Relaxed structures from a DFT study of an adlayer of atomic O on Si-terminated TiSi(210) (axes b < c < a)

They can include metastable forms and reference structures, such as a clean host or a free molecule. Learned potentials proposed many of the starting structures, and made any amorphous part.

A slab (OSi32Ti32), relaxed in rev-vdW-DF2 with the first 36 atoms held:
65
Lattice="10.9641 0 0 -4.5495 8.8918 0 0 0 22.5" pbc="T T F"
Si -0.157 1.901 6
Si 4.657 3.206 6
Si -2.432 6.347 6
Si 2.382 7.652 6
Ti 2.087 3.151 6.142
Ti 6.984 4.295 6.142
Ti -0.188 7.597 6.142
Ti 4.709 8.741 6.142
Ti 1.447 0.019 6.636
Ti 6.344 1.162 6.636
Ti -0.828 4.465 6.636
Ti 4.069 5.608 6.636
Si 3.774 1.107 6.778
Si 8.588 2.413 6.778
Si 1.499 5.553 6.778
Si 6.313 6.859 6.778
Si 8.401 0.67 8.426
Si 2.251 1.975 8.426
Si 6.126 5.116 8.426
Si -0.024 6.421 8.426
Ti -0.319 1.92 8.568
Ti 4.578 3.064 8.568
Ti -2.594 6.366 8.568
Ti 2.303 7.51 8.568
Ti 7.73 3.234 9.062
Ti 1.663 4.377 9.062
Ti 5.455 7.68 9.062
Ti -0.612 8.823 9.062
Si 6.182 1.181 9.204
Si -0.907 4.322 9.204
Si 3.907 5.627 9.204
Si -3.182 8.768 9.204
Si -0.155 0.744 10.852
Si 3.72 3.885 10.852
Si -2.43 5.19 10.852
Si 1.445 8.331 10.852
Ti 8.233 0.71 11.036
Ti 2.176 1.817 11.032
Ti 5.955 5.138 11.036
Ti -0.104 6.269 11.043
Ti 5.321 1.996 11.512
Ti -0.753 3.147 11.505
Ti 3.047 6.439 11.502
Ti -3.018 7.579 11.503
Si 7.615 3.139 11.64
Si 1.516 4.347 11.625
Si 5.351 7.581 11.608
Si -0.757 8.789 11.628
Ti -2.528 5.106 13.341
Ti -0.3 0.668 13.42
Ti 3.604 3.905 13.352
Si 3.848 8.286 13.403
Ti 1.292 8.351 13.353
Si 1.325 2.737 13.475
Si 6.175 3.901 13.539
Si -0.987 7.175 13.532
Ti 2.932 0.835 13.769
Ti 7.916 1.883 13.812
Ti 0.683 5.294 13.78
Ti 5.593 6.345 13.75
Si 5.243 1.818 14.198
Si -0.915 3.376 14.216
Si 2.971 6.253 14.195
Si -3.237 7.665 14.183
O 9.638 1.812 14.823

A slab (OSi32Ti32), relaxed in rev-vdW-DF2 with the first 36 atoms held:
65
Lattice="10.9641 0 0 -4.5495 8.8918 0 0 0 22.5" pbc="T T F"
Si -0.157 1.901 6
Si 4.657 3.206 6
Si -2.432 6.347 6
Si 2.382 7.652 6
Ti 2.087 3.151 6.142
Ti 6.984 4.295 6.142
Ti -0.188 7.597 6.142
Ti 4.709 8.741 6.142
Ti 1.447 0.019 6.636
Ti 6.344 1.162 6.636
Ti -0.828 4.465 6.636
Ti 4.069 5.608 6.636
Si 3.774 1.107 6.778
Si 8.588 2.413 6.778
Si 1.499 5.553 6.778
Si 6.313 6.859 6.778
Si 8.401 0.67 8.426
Si 2.251 1.975 8.426
Si 6.126 5.116 8.426
Si -0.024 6.421 8.426
Ti -0.319 1.92 8.568
Ti 4.578 3.064 8.568
Ti -2.594 6.366 8.568
Ti 2.303 7.51 8.568
Ti 7.73 3.234 9.062
Ti 1.663 4.377 9.062
Ti 5.455 7.68 9.062
Ti -0.612 8.823 9.062
Si 6.182 1.181 9.204
Si -0.907 4.322 9.204
Si 3.907 5.627 9.204
Si -3.182 8.768 9.204
Si -0.155 0.744 10.852
Si 3.72 3.885 10.852
Si -2.43 5.19 10.852
Si 1.445 8.331 10.852
Ti 8.234 0.674 11.021
Ti 2.171 1.821 11.038
Ti -0.107 6.269 11.032
Ti 5.957 5.116 11.074
Ti 5.328 2.012 11.532
Ti -0.732 3.143 11.51
Ti 3.043 6.445 11.506
Ti -3.027 7.591 11.504
Si 7.644 3.111 11.598
Si 1.525 4.352 11.623
Si 5.354 7.57 11.635
Si -0.76 8.794 11.62
Ti -2.457 5.047 13.337
Ti 1.297 8.335 13.32
Ti -0.208 0.637 13.356
Ti 3.598 3.985 13.448
Si 1.314 2.729 13.537
Si -0.995 7.169 13.513
Si 3.903 8.372 13.513
Si 6.269 3.853 13.562
Ti 0.623 5.266 13.744
Ti 2.933 0.819 13.767
Ti 7.863 1.899 13.756
Ti 5.531 6.309 13.817
Si 2.813 6.395 14.139
Si 5.27 1.728 14.168
Si -0.93 3.159 14.192
Si -3.236 7.616 14.183
O 5.092 4.597 14.652

A slab (O4Si32Ti32), relaxed in rev-vdW-DF2 with the first 36 atoms held:
68
Lattice="10.9641 0 0 -4.5495 8.8918 0 0 0 22.5" pbc="T T F"
Si -0.157 1.901 6
Si 4.657 3.206 6
Si -2.432 6.347 6
Si 2.382 7.652 6
Ti 2.087 3.151 6.142
Ti 6.984 4.295 6.142
Ti -0.188 7.597 6.142
Ti 4.709 8.741 6.142
Ti 1.447 0.019 6.636
Ti 6.344 1.162 6.636
Ti -0.828 4.465 6.636
Ti 4.069 5.608 6.636
Si 3.774 1.107 6.778
Si 8.588 2.413 6.778
Si 1.499 5.553 6.778
Si 6.313 6.859 6.778
Si 8.401 0.67 8.426
Si 2.251 1.975 8.426
Si 6.126 5.116 8.426
Si -0.024 6.421 8.426
Ti -0.319 1.92 8.568
Ti 4.578 3.064 8.568
Ti -2.594 6.366 8.568
Ti 2.303 7.51 8.568
Ti 7.73 3.234 9.062
Ti 1.663 4.377 9.062
Ti 5.455 7.68 9.062
Ti -0.612 8.823 9.062
Si 6.182 1.181 9.204
Si -0.907 4.322 9.204
Si 3.907 5.627 9.204
Si -3.182 8.768 9.204
Si -0.155 0.744 10.852
Si 3.72 3.885 10.852
Si -2.43 5.19 10.852
Si 1.445 8.331 10.852
Ti 8.234 0.697 11.018
Ti 2.176 1.823 11.019
Ti 5.96 5.143 11.018
Ti -0.098 6.268 11.019
Ti 5.322 2.001 11.492
Ti -0.743 3.144 11.488
Ti 3.048 6.447 11.492
Ti -3.018 7.59 11.489
Si 7.629 3.12 11.618
Si 1.513 4.361 11.617
Si 5.355 7.566 11.618
Si -0.762 8.806 11.617
Ti -0.338 0.682 13.401
Si 1.225 2.732 13.373
Ti 3.56 3.777 13.406
Si 6.14 3.839 13.371
Ti -2.613 5.128 13.401
Si -1.05 7.178 13.373
Ti 1.285 8.223 13.406
Si 3.865 8.285 13.371
Ti 2.978 0.89 13.831
Ti 7.944 1.891 13.831
Ti 0.704 5.336 13.831
Ti 5.67 6.337 13.831
Si 5.442 1.664 14.232
Si -0.947 3.441 14.228
Si 3.167 6.11 14.231
Si -3.222 7.887 14.228
O 9.651 1.86 14.823
O 3.946 2.298 14.824
O 7.377 6.306 14.823
O 1.672 6.744 14.824

A slab (O4Si32Ti32), relaxed in rev-vdW-DF2 with the first 36 atoms held:
68
Lattice="10.9641 0 0 -4.5495 8.8918 0 0 0 22.5" pbc="T T F"
Si -0.157 1.901 6
Si 4.657 3.206 6
Si -2.432 6.347 6
Si 2.382 7.652 6
Ti 2.087 3.151 6.142
Ti 6.984 4.295 6.142
Ti -0.188 7.597 6.142
Ti 4.709 8.741 6.142
Ti 1.447 0.019 6.636
Ti 6.344 1.162 6.636
Ti -0.828 4.465 6.636
Ti 4.069 5.608 6.636
Si 3.774 1.107 6.778
Si 8.588 2.413 6.778
Si 1.499 5.553 6.778
Si 6.313 6.859 6.778
Si 8.401 0.67 8.426
Si 2.251 1.975 8.426
Si 6.126 5.116 8.426
Si -0.024 6.421 8.426
Ti -0.319 1.92 8.568
Ti 4.578 3.064 8.568
Ti -2.594 6.366 8.568
Ti 2.303 7.51 8.568
Ti 7.73 3.234 9.062
Ti 1.663 4.377 9.062
Ti 5.455 7.68 9.062
Ti -0.612 8.823 9.062
Si 6.182 1.181 9.204
Si -0.907 4.322 9.204
Si 3.907 5.627 9.204
Si -3.182 8.768 9.204
Si -0.155 0.744 10.852
Si 3.72 3.885 10.852
Si -2.43 5.19 10.852
Si 1.445 8.331 10.852
Ti 8.237 0.67 11.031
Ti 2.168 1.833 11.033
Ti 5.959 5.15 11.03
Ti -0.098 6.272 11.015
Ti 5.322 2.003 11.49
Ti -0.731 3.142 11.495
Ti 3.039 6.446 11.501
Ti -3.024 7.61 11.498
Si 7.658 3.1 11.578
Si 1.509 4.355 11.61
Si -0.764 8.825 11.606
Si 5.365 7.555 11.666
Ti -0.242 0.666 13.347
Si 6.205 3.806 13.289
Si -1.063 7.212 13.349
Si 1.227 2.761 13.435
Ti 3.597 3.86 13.433
Ti -2.539 5.085 13.401
Ti 1.275 8.291 13.399
Si 3.911 8.391 13.449
Ti 2.988 0.907 13.824
Ti 7.906 1.912 13.767
Ti 0.573 5.322 13.774
Ti 5.696 6.228 13.93
Si 2.973 6.275 14.068
Si 5.443 1.719 14.249
Si -0.965 3.224 14.21
Si -3.199 7.876 14.253
O 3.937 2.33 14.822
O 7.45 6.271 14.81
O 1.557 6.696 14.842
O 4.16 5.498 14.932

A slab (O4Si32Ti32), relaxed in rev-vdW-DF2 with the first 36 atoms held:
68
Lattice="10.9641 0 0 -4.5495 8.8918 0 0 0 22.5" pbc="T T F"
Si -0.157 1.901 6
Si 4.657 3.206 6
Si -2.432 6.347 6
Si 2.382 7.652 6
Ti 2.087 3.151 6.142
Ti 6.984 4.295 6.142
Ti -0.188 7.597 6.142
Ti 4.709 8.741 6.142
Ti 1.447 0.019 6.636
Ti 6.344 1.162 6.636
Ti -0.828 4.465 6.636
Ti 4.069 5.608 6.636
Si 3.774 1.107 6.778
Si 8.588 2.413 6.778
Si 1.499 5.553 6.778
Si 6.313 6.859 6.778
Si 8.401 0.67 8.426
Si 2.251 1.975 8.426
Si 6.126 5.116 8.426
Si -0.024 6.421 8.426
Ti -0.319 1.92 8.568
Ti 4.578 3.064 8.568
Ti -2.594 6.366 8.568
Ti 2.303 7.51 8.568
Ti 7.73 3.234 9.062
Ti 1.663 4.377 9.062
Ti 5.455 7.68 9.062
Ti -0.612 8.823 9.062
Si 6.182 1.181 9.204
Si -0.907 4.322 9.204
Si 3.907 5.627 9.204
Si -3.182 8.768 9.204
Si -0.155 0.744 10.852
Si 3.72 3.885 10.852
Si -2.43 5.19 10.852
Si 1.445 8.331 10.852
Ti 8.239 0.691 11.021
Ti 2.16 1.835 11.029
Ti 5.959 5.139 11.03
Ti -0.1 6.274 11.025
Ti 5.322 2.006 11.491
Ti -0.737 3.141 11.492
Ti 3.046 6.435 11.508
Ti -3.012 7.596 11.484
Si 7.644 3.11 11.595
Si 1.504 4.357 11.627
Si 5.378 7.555 11.64
Si -0.764 8.828 11.591
Si 6.186 3.797 13.337
Si 3.868 8.341 13.343
Ti -0.311 0.729 13.409
Ti 3.626 3.95 13.381
Ti -2.593 5.129 13.388
Si -1.064 7.22 13.357
Ti 1.245 8.357 13.411
Si 1.329 2.792 13.502
Ti 2.957 0.878 13.752
Ti 7.913 1.88 13.803
Ti 0.609 5.361 13.815
Ti 5.665 6.256 13.895
Si 2.965 6.312 14.071
Si 5.253 1.823 14.213
Si -0.952 3.418 14.21
Si -3.217 7.911 14.244
O 9.63 1.863 14.831
O 7.404 6.309 14.797
O 4.13 5.457 14.901
O 1.566 6.758 14.862

A slab (O4Si32Ti32), relaxed in rev-vdW-DF2 with the first 36 atoms held:
68
Lattice="10.9641 0 0 -4.5495 8.8918 0 0 0 22.5" pbc="T T F"
Si -0.157 1.901 6
Si 4.657 3.206 6
Si -2.432 6.347 6
Si 2.382 7.652 6
Ti 2.087 3.151 6.142
Ti 6.984 4.295 6.142
Ti -0.188 7.597 6.142
Ti 4.709 8.741 6.142
Ti 1.447 0.019 6.636
Ti 6.344 1.162 6.636
Ti -0.828 4.465 6.636
Ti 4.069 5.608 6.636
Si 3.774 1.107 6.778
Si 8.588 2.413 6.778
Si 1.499 5.553 6.778
Si 6.313 6.859 6.778
Si 8.401 0.67 8.426
Si 2.251 1.975 8.426
Si 6.126 5.116 8.426
Si -0.024 6.421 8.426
Ti -0.319 1.92 8.568
Ti 4.578 3.064 8.568
Ti -2.594 6.366 8.568
Ti 2.303 7.51 8.568
Ti 7.73 3.234 9.062
Ti 1.663 4.377 9.062
Ti 5.455 7.68 9.062
Ti -0.612 8.823 9.062
Si 6.182 1.181 9.204
Si -0.907 4.322 9.204
Si 3.907 5.627 9.204
Si -3.182 8.768 9.204
Si -0.155 0.744 10.852
Si 3.72 3.885 10.852
Si -2.43 5.19 10.852
Si 1.445 8.331 10.852
Ti 8.239 0.683 11.029
Ti 2.158 1.833 11.034
Ti 5.964 5.129 11.029
Ti -0.117 6.279 11.034
Ti 5.337 2.004 11.507
Ti -0.745 3.139 11.498
Ti 3.063 6.45 11.507
Ti -3.02 7.585 11.499
Si 7.635 3.112 11.605
Si 1.515 4.402 11.611
Si 5.36 7.558 11.605
Si -0.759 8.848 11.611
Ti 3.629 3.925 13.347
Ti 1.355 8.371 13.347
Ti -0.207 0.624 13.438
Si 1.36 2.798 13.36
Si 6.184 3.805 13.424
Ti -2.481 5.069 13.438
Si -0.915 7.244 13.36
Si 3.91 8.25 13.424
Ti 2.91 0.881 13.832
Ti 7.889 1.816 13.783
Ti 0.634 5.327 13.832
Ti 5.616 6.262 13.784
Si -0.882 3.172 14.067
Si -3.156 7.619 14.069
Si 5.255 1.793 14.215
Si 2.98 6.239 14.215
O 9.594 1.784 14.849
O 1.402 0.15 14.93
O -0.874 4.596 14.928
O 7.319 6.231 14.85

A slab (O6Si32Ti32), relaxed in rev-vdW-DF2 with the first 36 atoms held:
70
Lattice="10.9641 0 0 -4.5495 8.8918 0 0 0 22.5" pbc="T T F"
Si -0.157 1.901 6
Si 4.657 3.206 6
Si -2.432 6.347 6
Si 2.382 7.652 6
Ti 2.087 3.151 6.142
Ti 6.984 4.295 6.142
Ti -0.188 7.597 6.142
Ti 4.709 8.741 6.142
Ti 1.447 0.019 6.636
Ti 6.344 1.162 6.636
Ti -0.828 4.465 6.636
Ti 4.069 5.608 6.636
Si 3.774 1.107 6.778
Si 8.588 2.413 6.778
Si 1.499 5.553 6.778
Si 6.313 6.859 6.778
Si 8.401 0.67 8.426
Si 2.251 1.975 8.426
Si 6.126 5.116 8.426
Si -0.024 6.421 8.426
Ti -0.319 1.92 8.568
Ti 4.578 3.064 8.568
Ti -2.594 6.366 8.568
Ti 2.303 7.51 8.568
Ti 7.73 3.234 9.062
Ti 1.663 4.377 9.062
Ti 5.455 7.68 9.062
Ti -0.612 8.823 9.062
Si 6.182 1.181 9.204
Si -0.907 4.322 9.204
Si 3.907 5.627 9.204
Si -3.182 8.768 9.204
Si -0.155 0.744 10.852
Si 3.72 3.885 10.852
Si -2.43 5.19 10.852
Si 1.445 8.331 10.852
Ti 8.248 0.706 10.992
Ti 2.148 1.839 10.998
Ti 5.959 5.123 11.03
Ti -0.072 6.259 10.996
Ti 5.331 2.025 11.494
Ti -0.757 3.14 11.485
Ti 3.041 6.411 11.487
Si 7.62 3.122 11.605
Si 5.367 7.538 11.633
Ti -3.025 7.611 11.578
Si -0.766 8.863 11.598
Si 1.505 4.352 11.672
Si -1.015 7.165 13.186
Si 3.769 8.264 13.246
Ti 3.6 3.863 13.35
Ti 10.613 0.54 13.442
Si 1.353 2.637 13.425
Si 6.159 3.857 13.442
Ti -2.456 5.048 13.427
Ti 1.249 8.295 13.404
Ti 7.848 1.804 13.768
Ti 2.988 0.745 13.947
Ti 0.631 5.42 13.929
Ti 5.68 6.416 13.913
Si -0.874 3.12 14.06
Si 5.264 1.798 14.191
Si 3.167 6.159 14.241
Si -3.147 7.795 14.656
O 7.566 6.156 14.812
O 1.678 6.817 14.815
O 9.469 1.801 14.86
O -0.844 4.548 14.904
O 6.211 8.157 14.949
O -2.139 8.743 15.521

A slab (O6Si32Ti32), relaxed in rev-vdW-DF2 with the first 36 atoms held:
70
Lattice="10.9641 0 0 -4.5495 8.8918 0 0 0 22.5" pbc="T T F"
Si -0.157 1.901 6
Si 4.657 3.206 6
Si -2.432 6.347 6
Si 2.382 7.652 6
Ti 2.087 3.151 6.142
Ti 6.984 4.295 6.142
Ti -0.188 7.597 6.142
Ti 4.709 8.741 6.142
Ti 1.447 0.019 6.636
Ti 6.344 1.162 6.636
Ti -0.828 4.465 6.636
Ti 4.069 5.608 6.636
Si 3.774 1.107 6.778
Si 8.588 2.413 6.778
Si 1.499 5.553 6.778
Si 6.313 6.859 6.778
Si 8.401 0.67 8.426
Si 2.251 1.975 8.426
Si 6.126 5.116 8.426
Si -0.024 6.421 8.426
Ti -0.319 1.92 8.568
Ti 4.578 3.064 8.568
Ti -2.594 6.366 8.568
Ti 2.303 7.51 8.568
Ti 7.73 3.234 9.062
Ti 1.663 4.377 9.062
Ti 5.455 7.68 9.062
Ti -0.612 8.823 9.062
Si 6.182 1.181 9.204
Si -0.907 4.322 9.204
Si 3.907 5.627 9.204
Si -3.182 8.768 9.204
Si -0.155 0.744 10.852
Si 3.72 3.885 10.852
Si -2.43 5.19 10.852
Si 1.445 8.331 10.852
Ti 8.243 0.706 10.996
Ti 2.168 1.824 10.995
Ti 5.957 5.134 11.013
Ti -0.084 6.265 10.986
Ti 5.334 2.009 11.479
Ti -0.747 3.152 11.471
Ti 3.035 6.432 11.477
Si 7.629 3.118 11.603
Si 1.508 4.352 11.617
Ti -3.022 7.611 11.583
Si 5.354 7.552 11.645
Si -0.769 8.841 11.645
Si -1.013 7.079 13.243
Si 1.218 2.68 13.34
Si 3.747 8.301 13.273
Ti 3.543 3.78 13.415
Si 6.128 3.855 13.363
Ti -2.579 5.066 13.388
Ti 1.234 8.214 13.413
Ti 10.569 0.598 13.474
Ti 7.923 1.896 13.816
Ti 0.722 5.316 13.848
Ti 5.642 6.385 13.914
Ti 2.989 0.812 14.028
Si 5.449 1.676 14.227
Si -0.921 3.406 14.212
Si 3.16 6.137 14.216
Si -3.154 7.732 14.581
O 9.602 1.859 14.821
O 3.967 2.353 14.805
O 7.506 6.106 14.84
O 1.663 6.737 14.832
O 6.209 8.131 14.888
O -2.178 8.686 15.486

A slab (O6Si32Ti32), relaxed in rev-vdW-DF2 with the first 36 atoms held:
70
Lattice="10.9641 0 0 -4.5495 8.8918 0 0 0 22.5" pbc="T T F"
Si -0.157 1.901 6
Si 4.657 3.206 6
Si -2.432 6.347 6
Si 2.382 7.652 6
Ti 2.087 3.151 6.142
Ti 6.984 4.295 6.142
Ti -0.188 7.597 6.142
Ti 4.709 8.741 6.142
Ti 1.447 0.019 6.636
Ti 6.344 1.162 6.636
Ti -0.828 4.465 6.636
Ti 4.069 5.608 6.636
Si 3.774 1.107 6.778
Si 8.588 2.413 6.778
Si 1.499 5.553 6.778
Si 6.313 6.859 6.778
Si 8.401 0.67 8.426
Si 2.251 1.975 8.426
Si 6.126 5.116 8.426
Si -0.024 6.421 8.426
Ti -0.319 1.92 8.568
Ti 4.578 3.064 8.568
Ti -2.594 6.366 8.568
Ti 2.303 7.51 8.568
Ti 7.73 3.234 9.062
Ti 1.663 4.377 9.062
Ti 5.455 7.68 9.062
Ti -0.612 8.823 9.062
Si 6.182 1.181 9.204
Si -0.907 4.322 9.204
Si 3.907 5.627 9.204
Si -3.182 8.768 9.204
Si -0.155 0.744 10.852
Si 3.72 3.885 10.852
Si -2.43 5.19 10.852
Si 1.445 8.331 10.852
Ti 8.245 0.69 11.004
Ti 2.164 1.832 10.999
Ti 5.957 5.14 11.017
Ti -0.094 6.269 10.99
Ti 5.344 2.008 11.494
Ti -0.747 3.151 11.494
Ti 3.035 6.434 11.482
Si 7.634 3.113 11.594
Si 1.516 4.364 11.618
Si 5.354 7.544 11.635
Ti -3.025 7.61 11.6
Si -0.775 8.864 11.636
Si -0.957 7.172 13.25
Si 1.278 2.639 13.325
Ti 1.262 8.312 13.338
Si 3.74 8.261 13.3
Ti 3.573 3.839 13.422
Si 6.18 3.868 13.365
Ti -2.444 5.059 13.431
Ti 10.58 0.511 13.453
Ti 7.891 1.848 13.799
Ti 0.63 5.312 13.81
Ti 5.622 6.377 13.88
Ti 3.007 0.825 14.045
Si -0.869 3.159 14.088
Si 5.435 1.718 14.231
Si 2.973 6.234 14.214
Si -3.16 7.719 14.586
O 3.97 2.398 14.822
O 7.525 6.092 14.819
O 9.526 1.806 14.871
O -0.837 4.583 14.937
O 6.2 8.107 14.914
O -2.192 8.691 15.482

A slab (O6Si32Ti32), relaxed in rev-vdW-DF2 with the first 36 atoms held:
70
Lattice="10.9641 0 0 -4.5495 8.8918 0 0 0 22.5" pbc="T T F"
Si -0.157 1.901 6
Si 4.657 3.206 6
Si -2.432 6.347 6
Si 2.382 7.652 6
Ti 2.087 3.151 6.142
Ti 6.984 4.295 6.142
Ti -0.188 7.597 6.142
Ti 4.709 8.741 6.142
Ti 1.447 0.019 6.636
Ti 6.344 1.162 6.636
Ti -0.828 4.465 6.636
Ti 4.069 5.608 6.636
Si 3.774 1.107 6.778
Si 8.588 2.413 6.778
Si 1.499 5.553 6.778
Si 6.313 6.859 6.778
Si 8.401 0.67 8.426
Si 2.251 1.975 8.426
Si 6.126 5.116 8.426
Si -0.024 6.421 8.426
Ti -0.319 1.92 8.568
Ti 4.578 3.064 8.568
Ti -2.594 6.366 8.568
Ti 2.303 7.51 8.568
Ti 7.73 3.234 9.062
Ti 1.663 4.377 9.062
Ti 5.455 7.68 9.062
Ti -0.612 8.823 9.062
Si 6.182 1.181 9.204
Si -0.907 4.322 9.204
Si 3.907 5.627 9.204
Si -3.182 8.768 9.204
Si -0.155 0.744 10.852
Si 3.72 3.885 10.852
Si -2.43 5.19 10.852
Si 1.445 8.331 10.852
Ti 8.237 0.714 10.991
Ti 2.158 1.835 10.999
Ti 5.959 5.118 11.029
Ti -0.082 6.261 11
Ti 5.332 2.015 11.487
Ti -0.745 3.156 11.463
Ti 3.034 6.42 11.475
Si 7.64 3.109 11.637
Si 1.502 4.352 11.629
Si 5.378 7.539 11.622
Ti -3.014 7.61 11.583
Si -0.767 8.836 11.613
Si 3.776 8.26 13.185
Ti 3.561 3.916 13.349
Si -0.989 7.12 13.257
Si 1.29 2.724 13.419
Si 6.11 3.882 13.383
Ti -2.57 5.095 13.387
Ti 10.586 0.619 13.459
Ti 1.252 8.376 13.495
Ti 2.861 0.737 13.909
Ti 7.82 1.764 13.893
Ti 0.738 5.362 13.863
Ti 5.636 6.409 13.903
Si 5.01 1.919 14.188
Si -0.918 3.401 14.168
Si 3.157 6.191 14.252
Si -3.2 7.778 14.645
O 9.574 1.863 14.767
O 7.517 6.144 14.841
O 1.666 6.814 14.837
O 6.32 1.079 14.904
O 6.16 8.154 14.916
O -2.221 8.768 15.503

A slab (O8Si32Ti32), relaxed in rev-vdW-DF2 with the first 36 atoms held:
72
Lattice="10.9641 0 0 -4.5495 8.8918 0 0 0 22.5" pbc="T T F"
Si -0.157 1.901 6
Si 4.657 3.206 6
Si -2.432 6.347 6
Si 2.382 7.652 6
Ti 2.087 3.151 6.142
Ti 6.984 4.295 6.142
Ti -0.188 7.597 6.142
Ti 4.709 8.741 6.142
Ti 1.447 0.019 6.636
Ti 6.344 1.162 6.636
Ti -0.828 4.465 6.636
Ti 4.069 5.608 6.636
Si 3.774 1.107 6.778
Si 8.588 2.413 6.778
Si 1.499 5.553 6.778
Si 6.313 6.859 6.778
Si 8.401 0.67 8.426
Si 2.251 1.975 8.426
Si 6.126 5.116 8.426
Si -0.024 6.421 8.426
Ti -0.319 1.92 8.568
Ti 4.578 3.064 8.568
Ti -2.594 6.366 8.568
Ti 2.303 7.51 8.568
Ti 7.73 3.234 9.062
Ti 1.663 4.377 9.062
Ti 5.455 7.68 9.062
Ti -0.612 8.823 9.062
Si 6.182 1.181 9.204
Si -0.907 4.322 9.204
Si 3.907 5.627 9.204
Si -3.182 8.768 9.204
Si -0.155 0.744 10.852
Si 3.72 3.885 10.852
Si -2.43 5.19 10.852
Si 1.445 8.331 10.852
Ti 8.239 0.673 10.998
Ti 2.171 1.829 11.035
Ti 5.971 5.17 10.971
Ti -0.11 6.277 10.999
Ti -0.727 3.147 11.491
Ti 3.054 6.446 11.489
Ti -3.056 7.581 11.481
Ti 5.363 1.977 11.556
Si 7.679 3.093 11.627
Si 1.516 4.406 11.603
Si 5.336 7.562 11.603
Si -0.803 8.842 11.645
Si 6.129 3.973 13.211
Si 1.307 2.757 13.304
Si -1.029 7.127 13.262
Ti -0.217 0.588 13.445
Ti 3.592 3.913 13.44
Ti 1.225 8.28 13.381
Si 3.871 8.273 13.387
O 5.892 1.389 13.488
Ti -2.514 5.014 13.474
Ti 0.598 5.293 13.822
Ti 5.575 6.308 13.812
Ti 7.829 1.902 14.031
Ti 2.943 0.864 14.055
Si -0.881 3.156 14.087
Si -3.181 7.598 14.076
Si 2.929 6.259 14.216
O 9.662 1.748 14.871
O 3.954 2.501 14.892
O 7.288 6.226 14.87
O 1.383 0.134 14.952
O -0.886 4.579 14.953
O 4.65 0.118 15.139
Si 5.327 1.607 15.082
O 6.761 1.989 15.699

A slab (O8Si32Ti32), relaxed in rev-vdW-DF2 with the first 36 atoms held:
72
Lattice="10.9641 0 0 -4.5495 8.8918 0 0 0 22.5" pbc="T T F"
Si -0.157 1.901 6
Si 4.657 3.206 6
Si -2.432 6.347 6
Si 2.382 7.652 6
Ti 2.087 3.151 6.142
Ti 6.984 4.295 6.142
Ti -0.188 7.597 6.142
Ti 4.709 8.741 6.142
Ti 1.447 0.019 6.636
Ti 6.344 1.162 6.636
Ti -0.828 4.465 6.636
Ti 4.069 5.608 6.636
Si 3.774 1.107 6.778
Si 8.588 2.413 6.778
Si 1.499 5.553 6.778
Si 6.313 6.859 6.778
Si 8.401 0.67 8.426
Si 2.251 1.975 8.426
Si 6.126 5.116 8.426
Si -0.024 6.421 8.426
Ti -0.319 1.92 8.568
Ti 4.578 3.064 8.568
Ti -2.594 6.366 8.568
Ti 2.303 7.51 8.568
Ti 7.73 3.234 9.062
Ti 1.663 4.377 9.062
Ti 5.455 7.68 9.062
Ti -0.612 8.823 9.062
Si 6.182 1.181 9.204
Si -0.907 4.322 9.204
Si 3.907 5.627 9.204
Si -3.182 8.768 9.204
Si -0.155 0.744 10.852
Si 3.72 3.885 10.852
Si -2.43 5.19 10.852
Si 1.445 8.331 10.852
Ti 8.238 0.696 10.98
Ti 2.166 1.823 11.023
Ti 5.969 5.147 10.986
Ti -0.097 6.273 11.017
Ti -0.735 3.148 11.477
Ti 3.056 6.433 11.483
Ti -3.051 7.582 11.472
Ti 5.365 1.997 11.566
Si 1.513 4.395 11.617
Si 5.339 7.563 11.572
Si -0.797 8.841 11.63
Si 7.665 3.102 11.653
Si -1.118 7.127 13.224
Si 1.29 2.722 13.294
Si 6.206 4.052 13.335
Si 3.842 8.288 13.318
Ti 3.61 3.859 13.409
Ti -2.417 5.002 13.423
Ti -0.175 0.497 13.487
O 5.846 1.326 13.481
Ti 1.151 8.219 13.472
Ti 5.533 6.364 13.732
Ti 0.602 5.329 13.886
Ti 2.869 0.799 14.022
Ti 7.78 1.877 14.056
Si -0.89 3.079 14.05
Si 3.125 6.139 14.243
Si -3.252 7.376 14.217
O 1.617 6.717 14.804
O 1.38 0.052 14.944
O 9.623 1.691 14.852
O 3.899 2.478 14.857
O -0.917 4.52 14.894
Si 5.258 1.58 15.062
O 4.562 0.104 15.151
O 6.689 1.961 15.694
